Relaxed surfaces of HfLi2P2 (P-3m1)

Miller indices refer to the conventional cell with roughly a = 3.9 Å, c = 6.4 Å. A slab's termination, or an adsorbate's site, needn't be the most stable one. Unless it was free, the lattice is the bulk crystal's, which may come from another functional.

A (0001) slab (2 Hf, 4 Li and 4 P atoms), relaxed in r2SCAN+rVV10:
10
Lattice="3.8249 0 0 -1.9124 3.3125 0 0 0 26.4976" pbc="T T F"
Li 1.912 1.104 7.538
P 0 2.208 8.493
Hf 0 0 9.973
P 1.912 1.104 11.446
Li 0 2.208 12.442
Li 1.912 1.104 14.056
P 0 2.208 15.052
Hf 0 0 16.525
P 1.912 1.104 18.004
Li 0 2.208 18.959
